Relaxed surfaces of GeSi (F-43m)

Miller indices refer to the conventional cell with roughly a = 5.5 Å. A slab's termination, or an adsorbate's site, needn't be the most stable one. Unless it was free, the lattice is the bulk crystal's, which may come from another functional.

A (100) slab (12 Ge and 12 Si atoms), relaxed in r2SCAN with the first 8 atoms held:
24
Lattice="3.921 0 0 0 7.842 0 0 0 29.1492" pbc="T T F"
Si 0 1.961 12.495
Si 0 5.882 12.495
Ge 1.961 1.961 13.881
Ge 1.961 5.882 13.881
Si 1.961 0 15.268
Si 1.961 3.921 15.268
Ge 0 0 16.654
Ge 0 3.921 16.654
Si 0 2.493 6.87
Si 0 4.673 7.587
Ge 1.961 2.049 8.262
Ge 1.961 5.805 8.289
Si 1.961 0.017 9.601
Si 1.961 3.86 9.83
Ge 0 7.837 11.038
Ge 0 3.924 11.173
Si 0 5.879 17.974
Si 0 1.967 18.114
Ge 1.961 5.976 19.314
Ge 1.961 1.935 19.558
Si 1.961 4.021 20.833
Si 1.961 7.754 20.926
Ge 0 5.086 21.683
Ge 0 7.442 22.393

A (110) slab (8 Ge and 8 Si atoms), relaxed in r2SCAN:
16
Lattice="3.921 0 0 0 5.5452 0 0 0 27.6236" pbc="T T F"
Ge 0 5.42 6.678
Si 1.961 1.026 7.451
Si 0 4.27 8.844
Ge 1.961 2.879 8.915
Ge 0 0.06 10.85
Si 1.961 1.454 10.881
Ge 1.961 2.845 12.843
Si 0 4.23 12.822
Ge 0 0.072 14.781
Si 1.961 1.457 14.802
Si 0 4.227 16.743
Ge 1.961 2.832 16.774
Ge 0 0.106 18.709
Si 1.961 1.497 18.78
Si 0 3.798 20.173
Ge 1.961 2.648 20.945

A (111) slab (5 Ge and 5 Si atoms), relaxed in r2SCAN with the first 2 atoms held:
10
Lattice="3.921 0 0 -1.9605 3.3957 0 0 0 27.5064" pbc="T T F"
Si 0 2.264 13.353
Ge 1.961 1.132 14.153
Si 1.961 1.132 7.037
Ge 0 0 7.724
Si 0 0 10.157
Ge 0 2.264 10.944
Si 1.961 1.132 16.563
Ge 0 0 17.35
Si 0 0 19.789
Ge 0 2.264 20.474

A (311) slab (9 Ge and 9 Si atoms), relaxed in r2SCAN with the first 8 atoms held:
18
Lattice="3.921 0 0 -1.9605 6.5023 0 0 0 28.5294" pbc="T T F"
Ge 1.961 0.591 11.548
Si 0 4.729 11.966
Ge 1.961 4.138 13.22
Si 1.961 1.773 13.638
Ge 0 1.182 14.892
Si 1.961 5.32 15.31
Ge 0 4.729 16.564
Si 0 2.364 16.982
Ge 0.005 0.096 7.985
Si 1.967 1.513 7.97
Si 1.964 3.902 8.49
Ge 0.003 3.574 9.871
Si 0 1.186 10.262
Ge 1.96 1.786 18.24
Si 0 5.9 18.653
Ge 1.96 5.511 19.979
Si 1.96 2.937 20.413
Ge 0 1.68 21.186

A (211) slab (28 Ge and 28 Si atoms), relaxed in r2SCAN with the first 24 atoms held:
56
Lattice="7.842 0 0 0 9.6045 0 0 0 28.6147" pbc="T T F"
Si 0 4.002 11.478
Si 3.921 4.002 11.478
Ge 0 6.403 11.478
Ge 3.921 6.403 11.478
Si 1.961 0.8 12.61
Si 5.882 0.8 12.61
Ge 1.961 3.201 12.61
Ge 5.882 3.201 12.61
Ge 0 0 13.741
Ge 3.921 0 13.741
Si 0 7.203 13.741
Si 3.921 7.203 13.741
Si 1.961 4.002 14.873
Si 5.882 4.002 14.873
Ge 1.961 6.403 14.873
Ge 5.882 6.403 14.873
Si 0 0.8 16.005
Si 3.921 0.8 16.005
Ge 0 3.201 16.005
Ge 3.921 3.201 16.005
Ge 1.961 0 17.137
Ge 5.882 0 17.137
Si 1.961 7.203 17.137
Si 5.882 7.203 17.137
Ge 4.553 0.165 6.819
Ge 7.213 0.165 6.815
Si 3.969 7.628 7.534
Si 7.798 7.628 7.533
Si 1.966 3.954 7.659
Ge 5.884 6.331 8.093
Ge 1.963 6.399 8.086
Si 5.887 4.033 8.632
Si 3.943 0.742 9.14
Si 7.823 0.741 9.137
Ge 0.174 3.177 9.151
Ge 3.757 3.178 9.154
Ge 1.961 9.6 10.31
Ge 5.885 0.055 10.364
Si 1.961 7.215 10.37
Si 5.882 7.248 10.386
Si 3.912 3.978 18.239
Si 0.017 4.025 18.302
Ge 0.001 6.416 18.286
Ge 3.916 6.403 18.257
Si 1.785 0.77 19.449
Ge 1.983 3.17 19.41
Ge 5.89 3.193 19.402
Si 6.044 0.788 19.474
Ge 3.92 9.544 20.034
Si 4.013 7.245 20.582
Si 7.737 7.228 20.563
Ge 0.01 0.055 20.967
Si 4.968 4.569 21.123
Ge 1.976 6.197 21.154
Si 2.707 4.026 21.58
Ge 5.875 6.553 22.026

A (210) slab (26 Ge and 26 Si atoms), relaxed in r2SCAN with the first 26 atoms held:
52
Lattice="6.7914 0 0 -2.2638 10.124 0 0 0 30.0191" pbc="T T F"
Si 0 1.519 11.29
Si 2.264 6.581 11.29
Ge 4.528 1.012 11.91
Ge 0 6.074 11.91
Si 3.396 3.037 12.53
Si -1.132 8.099 12.53
Ge 1.132 2.531 13.15
Ge 3.396 7.593 13.15
Si 0 4.556 13.77
Si 2.264 9.618 13.77
Ge 4.528 4.05 14.39
Ge 0 9.112 14.39
Si 1.132 1.012 15.01
Si 3.396 6.074 15.01
Ge 5.66 0.506 15.63
Ge 1.132 5.568 15.63
Si 4.528 2.531 16.25
Si 0 7.593 16.25
Ge 2.264 2.025 16.869
Ge 4.528 7.087 16.869
Si 1.132 4.05 17.489
Si 3.396 9.112 17.489
Ge 5.66 3.543 18.109
Ge 1.132 8.605 18.109
Si 2.264 0.506 18.729
Si 4.528 5.568 18.729
Ge 0.467 0.282 7.026
Si 1.515 6.175 7.725
Si 5.392 1.512 8.019
Ge 2.923 1.624 7.997
Ge -0.62 6.702 8.55
Si 4.695 8.643 8.71
Si 1.999 3.877 8.761
Ge 2.361 7.979 9.3
Ge -0.169 3.054 9.439
Si 3.491 0.033 9.92
Si 5.518 5.041 10.099
Ge 3.273 4.534 10.688
Ge -1.055 9.629 10.666
Ge 0.002 0.022 19.373
Ge 2.281 5.014 19.368
Si 1.249 7.145 19.999
Si 5.634 2.05 20.081
Ge -1.031 6.562 20.555
Ge 3.339 1.441 20.683
Si 2.107 3.565 21.32
Si -1.84 8.678 21.254
Si 0.628 9.295 21.734
Si 5.265 4.721 21.976
Ge 2.593 7.785 22.07
Ge -0.092 2.795 22.175
Ge 3.133 5.181 22.925
